Relaxed structures: P6/mmm YSi2(10-10) on I4/mcm Ta2Ni(101)

6 cells of YSi2(10-10) on 4 of Ta2Ni(101), with [0001] along [10-1]; the film is strained by +1.1% and −1.5% in the plane and −0.1% along its normal. The learned potential PET-MAD placed the film on the substrate, for up to three pairs of terminations. DFT then relaxed up to 6 Å on each side of the interface, with the rest of the substrate held and the rest of the film rigid, and the same atoms of each slab alone.

The interface (28 Ni, 48 Si, 56 Ta and 24 Y atoms), relaxed in r2SCAN+rVV10:
156
Lattice="6.1555 4.8455 0 -7.6286 9.691 0 0 0 40.32" pbc="T T F"
Ta 0.237 5.391 7.153
Ta 5.222 5.391 7.153
Ta -3.578 10.236 7.153
Ta 1.407 10.236 7.153
Ni -2.257 5.984 7.291
Ni 2.728 5.984 7.291
Ni -6.071 10.829 7.291
Ni -1.086 10.829 7.291
Ta -2.196 3.408 7.77
Ta 2.789 3.408 7.77
Ta -6.01 8.253 7.77
Ta -1.025 8.253 7.77
Ta 0.21 2.835 8.854
Ta -3.604 7.681 8.854
Ta 1.381 7.681 8.854
Ta -2.434 12.526 8.854
Ni -3.498 5.085 9.216
Ni 1.487 5.085 9.216
Ni -7.312 9.931 9.216
Ni -2.327 9.931 9.216
Ta -1.04 5.782 9.526
Ta 3.945 5.782 9.526
Ta -4.854 10.628 9.526
Ta 0.131 10.628 9.526
Ta -2.193 3.421 10.749
Ta 2.792 3.421 10.749
Ta -6.007 8.267 10.749
Ta -1.022 8.267 10.749
Ni 0.292 4.159 11.084
Ni 5.277 4.159 11.084
Ni -3.522 9.005 11.084
Ni 1.462 9.005 11.084
Ta 0.397 1.568 11.447
Ta -3.417 6.414 11.447
Ta 1.568 6.414 11.447
Ta -2.247 11.259 11.447
Ta -0.997 5.816 12.631
Ta 3.988 5.816 12.631
Ta -4.811 10.661 12.631
Ta 0.174 10.661 12.631
Ni -0.888 3.225 12.977
Ni 4.097 3.225 12.977
Ni -4.702 8.071 12.977
Ni 0.283 8.071 12.977
Ta 1.605 3.939 13.323
Ta -2.21 8.785 13.323
Ta 2.775 8.785 13.323
Ta -1.039 13.63 13.323
Ta 0.466 1.598 14.508
Ta -3.355 6.436 14.546
Ta 1.619 6.44 14.518
Ta -2.173 11.283 14.554
Ni -0.899 7.191 14.889
Ni 4.079 7.173 14.861
Ni -4.672 11.998 14.883
Ni 0.304 12.005 14.898
Ta -0.767 4.591 15.229
Ta 4.215 4.573 15.225
Ta -4.541 9.412 15.242
Ta 0.441 9.434 15.268
Ta 1.655 3.974 16.422
Ta -0.968 13.697 16.404
Ta -2.125 8.905 16.533
Ta 2.854 8.858 16.524
Ni -2.035 6.227 16.816
Ni 2.939 6.244 16.794
Ni -5.845 11.072 16.76
Ni -0.862 11.086 16.852
Ta -0.752 2.167 16.992
Ta 0.448 7.015 17.026
Ta -4.515 6.997 17.114
Ta -3.353 11.781 17.128
Ta 4.227 4.619 18.327
Ta -0.696 4.63 18.394
Ta -4.523 9.48 18.414
Ta 0.515 9.54 18.452
Ni 0.48 0.536 18.566
Ni 1.733 5.254 18.654
Ta 1.894 2.686 18.892
Ni -3.177 5.236 18.921
Ta -2.093 7.518 18.934
Ta -0.779 12.571 18.912
Ta 3.049 7.479 19.012
Ni -2.023 10.233 19.034
Si -0.632 2.262 19.647
Si 0.428 7.064 19.587
Si -4.515 6.97 19.807
Si -3.259 12.064 19.832
Si -6.197 9.854 20.516
Si -0.843 9.007 20.629
Si 1.869 5.791 20.906
Y 4.62 5.286 21.731
Y 1.908 8.72 21.745
Y -3.557 9.367 21.688
Y -0.61 11.765 21.842
Y 1.403 3.018 21.89
Y -1.162 6.176 21.85
Si -3.945 6.617 22.602
Si -1.431 3.361 22.735
Si -3.396 12.219 22.724
Si -6.403 9.809 22.842
Si -0.811 8.951 22.956
Si -0.132 1.754 23.97
Si 2.964 4.247 23.97
Si -2.694 4.99 23.981
Si 0.59 7.218 23.951
Si -5.12 8.162 23.958
Si -2.149 10.62 23.996
Y 0.157 4.529 25.194
Y 3.281 7 25.205
Y -2.359 7.763 25.183
Y 0.717 10.206 25.171
Y -4.91 11.016 25.177
Y -1.818 13.439 25.159
Si -0.079 1.714 26.295
Si 2.998 4.137 26.295
Si -2.622 4.945 26.295
Si 0.456 7.367 26.295
Si -5.165 8.175 26.295
Si -2.087 10.598 26.295
Si -1.351 3.329 27.458
Si 1.727 5.752 27.458
Si -3.894 6.56 27.458
Si -0.816 8.983 27.458
Si -6.437 9.79 27.458
Si -3.359 12.213 27.458
Y 1.46 2.926 28.577
Y 4.537 5.349 28.577
Y -1.083 6.156 28.577
Y 1.994 8.579 28.577
Y -3.626 9.386 28.577
Y -0.548 11.809 28.577
Si -1.349 3.331 29.781
Si 1.728 5.753 29.781
Si -3.892 6.561 29.781
Si -0.814 8.984 29.781
Si -6.435 9.791 29.781
Si -3.357 12.214 29.781
Si -0.073 1.719 30.968
Si 3.004 4.142 30.968
Si -2.616 4.949 30.968
Si 0.462 7.372 30.968
Si -5.159 8.18 30.968
Si -2.081 10.602 30.968
Y 0.188 4.547 32.172
Y 3.266 6.97 32.172
Y -2.355 7.778 32.172
Y 0.723 10.2 32.172
Y -4.898 11.008 32.172
Y -1.82 13.431 32.172
Si -0.083 1.721 33.248
Si 2.995 4.144 33.248
Si -2.626 4.952 33.248
Si 0.452 7.374 33.248
Si -5.169 8.182 33.248
Si -2.091 10.605 33.248

The strained slab of P6/mmm YSi2(10-10) alone (48 Si and 24 Y atoms), relaxed in r2SCAN+rVV10:
72
Lattice="6.1555 4.8455 0 -7.6286 9.691 0 0 0 25.92" pbc="T T F"
Si -1.435 3.454 6.659
Si 1.643 5.877 6.659
Si -3.978 6.684 6.659
Si -0.9 9.107 6.659
Si -6.521 9.915 6.659
Si -3.443 12.337 6.659
Y 1.375 3.05 7.752
Y 4.453 5.473 7.752
Y -1.168 6.28 7.752
Y 1.91 8.703 7.752
Y -3.71 9.511 7.752
Y -0.633 11.934 7.752
Si -1.435 3.454 8.923
Si 1.643 5.877 8.923
Si -3.978 6.684 8.923
Si -0.9 9.107 8.923
Si -6.521 9.915 8.923
Si -3.443 12.337 8.923
Si -0.164 1.839 10.062
Si 2.914 4.261 10.062
Si -2.707 5.069 10.062
Si 0.371 7.492 10.062
Si -5.249 8.299 10.062
Si -2.172 10.722 10.062
Y 0.104 4.665 11.271
Y 3.181 7.088 11.271
Y -2.439 7.896 11.271
Y 0.638 10.318 11.271
Y -4.982 11.126 11.271
Y -1.904 13.549 11.271
Si -0.164 1.838 12.38
Si 2.914 4.261 12.38
Si -2.706 5.069 12.38
Si 0.371 7.491 12.38
Si -5.249 8.299 12.38
Si -2.172 10.722 12.38
Si -1.435 3.454 13.543
Si 1.642 5.876 13.543
Si -3.978 6.684 13.543
Si -0.9 9.107 13.543
Si -6.521 9.914 13.543
Si -3.443 12.337 13.543
Y 1.375 3.05 14.662
Y 4.453 5.473 14.662
Y -1.168 6.28 14.662
Y 1.91 8.703 14.662
Y -3.71 9.511 14.662
Y -0.633 11.933 14.662
Si -1.433 3.455 15.865
Si 1.644 5.878 15.865
Si -3.976 6.685 15.865
Si -0.899 9.108 15.865
Si -6.519 9.916 15.865
Si -3.442 12.338 15.865
Si -0.158 1.843 17.053
Si 2.92 4.266 17.053
Si -2.701 5.073 17.053
Si 0.377 7.496 17.053
Si -5.243 8.304 17.053
Si -2.166 10.726 17.053
Y 0.104 4.671 18.257
Y 3.182 7.094 18.257
Y -2.439 7.902 18.257
Y 0.639 10.324 18.257
Y -4.982 11.132 18.257
Y -1.904 13.555 18.257
Si -0.167 1.845 19.332
Si 2.91 4.268 19.332
Si -2.71 5.076 19.332
Si 0.368 7.498 19.332
Si -5.253 8.306 19.332
Si -2.175 10.729 19.332

The interface (28 Ni, 48 Si, 56 Ta and 24 Y atoms), relaxed in r2SCAN+rVV10:
156
Lattice="6.1555 4.8455 0 -7.6286 9.691 0 0 0 40.32" pbc="T T F"
Ni 1.544 1.337 6.876
Ni -2.27 6.183 6.876
Ni 2.714 6.183 6.876
Ni -1.1 11.028 6.876
Ta -2.203 3.497 7.374
Ta 2.782 3.497 7.374
Ta -6.017 8.342 7.374
Ta -1.032 8.342 7.374
Ta 0.212 2.803 8.422
Ta -3.602 7.649 8.422
Ta 1.383 7.649 8.422
Ta -2.432 12.494 8.422
Ni 0.302 0.237 8.658
Ni -3.513 5.083 8.658
Ni 1.472 5.083 8.658
Ni -2.342 9.928 8.658
Ta -0.955 5.798 8.92
Ta 4.03 5.798 8.92
Ta -4.769 10.643 8.92
Ta 0.216 10.643 8.92
Ta -2.192 3.443 10.247
Ta 2.793 3.443 10.247
Ta -6.006 8.288 10.247
Ta -1.021 8.288 10.247
Ni 0.293 4.166 10.567
Ni 5.278 4.166 10.567
Ni -3.521 9.012 10.567
Ni 1.464 9.012 10.567
Ta 0.4 1.552 10.935
Ta -3.414 6.398 10.935
Ta 1.57 6.398 10.935
Ta -2.244 11.243 10.935
Ta -0.997 5.816 12.116
Ta 3.988 5.816 12.116
Ta -4.811 10.661 12.116
Ta 0.174 10.661 12.116
Ni -0.888 3.225 12.462
Ni 4.097 3.225 12.462
Ni -4.702 8.071 12.462
Ni 0.283 8.071 12.462
Ta 1.605 3.939 12.809
Ta -2.21 8.785 12.809
Ta 2.775 8.785 12.809
Ta -1.039 13.63 12.809
Ta 0.434 1.589 14.018
Ta -3.38 6.435 14.018
Ta 1.605 6.435 14.018
Ta -2.21 11.28 14.018
Ni 2.926 2.312 14.348
Ni -0.89 7.158 14.375
Ni 4.098 7.168 14.385
Ni 0.303 11.988 14.375
Ta -0.791 4.58 14.731
Ta 4.192 4.573 14.693
Ta -4.573 9.398 14.706
Ta 0.423 9.409 14.728
Ta 1.631 4.003 15.902
Ta -2.142 8.83 15.946
Ta -0.985 13.667 15.878
Ta 2.859 8.83 16.025
Ni 1.764 1.412 16.221
Ni -2.038 6.241 16.327
Ni 2.933 6.26 16.283
Ni -0.889 11.094 16.274
Ta -0.714 2.13 16.622
Ta 0.446 6.972 16.587
Ta -3.375 11.796 16.588
Ta -4.521 6.94 16.654
Ta 4.207 4.579 17.71
Ta 0.454 9.449 17.711
Ta -4.541 9.454 17.68
Ta -0.725 4.645 17.861
Ni 1.643 5.344 18.117
Ni -7.004 10.13 18.06
Ni -2.074 10.182 18.219
Ni -3.207 5.335 18.287
Ta 1.719 2.684 18.453
Ta -0.879 12.392 18.499
Ta 3.318 7.399 18.623
Ta -1.937 7.623 18.557
Ta -3.475 12.157 19.559
Si 2.828 5.041 19.896
Ta 0.525 6.972 19.898
Ta -4.611 7.061 19.942
Si 1.868 9.185 19.934
Ta 5.411 5.668 20.046
Si -5.92 9.432 19.958
Si -3.323 9.465 20.018
Si -0.65 9.818 20.044
Si -1.763 5.497 20.108
Y 0.459 4.102 21.672
Si 3.507 3.852 21.777
Y -2.098 7.635 22.02
Y -1.337 12.82 21.988
Y 3.296 6.833 22.089
Y -4.705 10.674 22.219
Y 0.909 9.804 22.408
Si 0.022 1.395 22.689
Si -2.317 4.714 22.777
Si 0.581 6.898 22.767
Si -4.8 7.74 22.769
Si -1.918 10.295 23.195
Si -1.132 3.049 24.149
Si 1.927 5.302 24.138
Si -3.598 6.273 24.235
Si -6.321 9.454 24.202
Si -3.252 12.069 24.216
Si -0.661 8.573 24.291
Y 1.587 2.596 25.402
Y 4.692 5.098 25.413
Y -0.892 5.822 25.399
Y 2.165 8.249 25.411
Y -3.481 9.086 25.462
Y -0.371 11.515 25.469
Si -1.2 3.035 26.539
Si 1.878 5.457 26.539
Si -3.743 6.265 26.539
Si -0.665 8.688 26.539
Si -6.286 9.495 26.539
Si -3.208 11.918 26.539
Si 0.071 1.42 27.702
Si 3.149 3.842 27.702
Si -2.472 4.65 27.702
Si 0.606 7.073 27.702
Si -5.015 7.88 27.702
Si -1.937 10.303 27.702
Y 0.339 4.246 28.821
Y 3.417 6.669 28.821
Y -2.204 7.477 28.821
Y 0.874 9.899 28.821
Y -4.747 10.707 28.821
Y -1.669 13.13 28.821
Si 0.073 1.421 30.024
Si 3.151 3.844 30.024
Si -2.47 4.651 30.024
Si 0.608 7.074 30.024
Si -5.013 7.882 30.024
Si -1.935 10.304 30.024
Si -1.194 3.039 31.212
Si 1.884 5.462 31.212
Si -3.737 6.27 31.212
Si -0.659 8.693 31.212
Si -6.28 9.5 31.212
Si -3.202 11.923 31.212
Y 1.61 2.637 32.416
Y 4.688 5.06 32.416
Y -0.933 5.868 32.416
Y 2.145 8.29 32.416
Y -3.476 9.098 32.416
Y -0.398 11.521 32.416
Si -1.204 3.042 33.492
Si 1.874 5.465 33.492
Si -3.747 6.272 33.492
Si -0.669 8.695 33.492
Si -6.29 9.502 33.492
Si -3.212 11.925 33.492

The interface (28 Ni, 48 Si, 56 Ta and 24 Y atoms), relaxed in r2SCAN+rVV10:
156
Lattice="6.1555 4.8455 0 -7.6286 9.691 0 0 0 40.32" pbc="T T F"
Ta 0.196 2.824 6.944
Ta -3.618 7.67 6.944
Ta 1.367 7.67 6.944
Ta -2.447 12.515 6.944
Ta 0.081 5.347 7.906
Ta 5.066 5.347 7.906
Ta -3.733 10.193 7.906
Ta 1.252 10.193 7.906
Ni 1.473 1.183 8.148
Ni -2.341 6.028 8.148
Ni 2.644 6.028 8.148
Ni -1.17 10.874 8.148
Ta -2.232 3.473 8.402
Ta 2.753 3.473 8.402
Ta -6.046 8.319 8.402
Ta -1.061 8.319 8.402
Ta 0.168 2.844 9.739
Ta -3.646 7.689 9.739
Ta 1.339 7.689 9.739
Ta -2.476 12.535 9.739
Ni -3.512 5.07 10.038
Ni 1.473 5.07 10.038
Ni -7.327 9.916 10.038
Ni -2.342 9.916 10.038
Ta -1.032 5.795 10.418
Ta 3.953 5.795 10.418
Ta -4.846 10.641 10.418
Ta 0.139 10.641 10.418
Ta -2.203 3.434 11.614
Ta 2.782 3.434 11.614
Ta -6.017 8.279 11.614
Ta -1.032 8.279 11.614
Ni 0.29 4.156 11.95
Ni 5.275 4.156 11.95
Ni -3.524 9.001 11.95
Ni 1.46 9.001 11.95
Ta 0.392 1.556 12.287
Ta -3.422 6.402 12.287
Ta 1.562 6.402 12.287
Ta -2.252 11.247 12.287
Ta -0.997 5.816 13.497
Ta 3.988 5.816 13.497
Ta -4.811 10.661 13.497
Ta 0.174 10.661 13.497
Ni -0.888 3.225 13.843
Ni 4.097 3.225 13.843
Ni -4.702 8.071 13.843
Ni 0.283 8.071 13.843
Ta 1.612 3.932 14.195
Ta -2.211 8.784 14.209
Ta 2.787 8.801 14.201
Ta -1.022 13.623 14.203
Ta 1.626 6.437 15.331
Ta 0.458 1.596 15.381
Ta -3.388 6.454 15.444
Ta -2.186 11.303 15.396
Ni 2.944 2.327 15.739
Ni 4.114 7.138 15.728
Ni -0.918 7.13 15.753
Ni 0.312 12.021 15.781
Ta -0.777 4.541 16.147
Ta 4.251 4.559 16.122
Ta -4.538 9.416 16.083
Ta 0.352 9.415 16.065
Ta 2.804 8.821 17.205
Ta 1.672 4.02 17.326
Ta -2.16 8.718 17.421
Ta -0.948 13.658 17.369
Ni 1.777 1.436 17.619
Ni 2.947 6.198 17.608
Ni -0.896 11.03 17.593
Ni -2.096 6.188 17.778
Ta -0.692 2.084 17.935
Ta 0.412 6.821 17.852
Ta -3.347 11.948 17.962
Ta -4.58 6.926 18.108
Ta -4.404 9.592 18.91
Ta 0.357 9.267 18.972
Ta -0.827 4.55 19.247
Ta 4.308 4.752 19.248
Si 2.778 7.515 19.417
Si 1.741 2.756 19.601
Ni -3.406 5.078 19.57
Si -1.979 10.361 19.643
Ni -0.993 12.408 19.555
Ni 1.797 5.337 19.66
Ni -6.756 10.054 19.702
Si 0.513 7.014 20.561
Si -0.431 1.884 20.651
Si -5.31 8.103 20.704
Y -2.346 7.756 20.965
Si -2.424 4.932 21.554
Y 0.71 10.109 21.881
Y -4.799 10.864 21.975
Y 0.4 4.415 22.13
Y 3.319 6.916 22.14
Y -1.666 13.413 22.079
Si 3.196 4.031 22.7
Si -2.053 10.506 22.91
Si 0.519 7.251 22.982
Si 0.007 1.684 23.101
Si -4.823 7.927 23.052
Si -3.226 6.088 23.542
Si -0.81 8.868 24.075
Si -3.282 12.16 24.141
Si -1.352 3.433 24.172
Si 1.893 5.609 24.185
Si -6.267 9.68 24.172
Y 2.058 8.556 25.342
Y -0.43 11.718 25.321
Y 1.574 2.855 25.375
Y 4.664 5.292 25.379
Y -0.948 6.12 25.405
Y -3.504 9.313 25.36
Si -1.233 3.267 26.478
Si 1.845 5.69 26.478
Si -3.775 6.497 26.478
Si -0.698 8.92 26.478
Si -6.318 9.728 26.478
Si -3.241 12.15 26.478
Si 0.038 1.652 27.642
Si 3.116 4.075 27.642
Si -2.504 4.882 27.642
Si 0.573 7.305 27.642
Si -5.047 8.113 27.642
Si -1.969 10.535 27.642
Y 0.306 4.479 28.761
Y 3.384 6.901 28.761
Y -2.237 7.709 28.761
Y 0.841 10.132 28.761
Y -4.779 10.939 28.761
Y -1.702 13.362 28.761
Si 0.04 1.653 29.964
Si 3.118 4.076 29.964
Si -2.502 4.883 29.964
Si 0.575 7.306 29.964
Si -5.045 8.114 29.964
Si -1.968 10.537 29.964
Si -1.227 3.272 31.152
Si 1.851 5.694 31.152
Si -3.77 6.502 31.152
Si -0.692 8.925 31.152
Si -6.312 9.732 31.152
Si -3.235 12.155 31.152
Y 1.578 2.87 32.356
Y 4.655 5.292 32.356
Y -0.965 6.1 32.356
Y 2.113 8.523 32.356
Y -3.508 9.33 32.356
Y -0.43 11.753 32.356
Si -1.236 3.274 33.431
Si 1.841 5.697 33.431
Si -3.779 6.504 33.431
Si -0.701 8.927 33.431
Si -6.322 9.735 33.431
Si -3.244 12.157 33.431
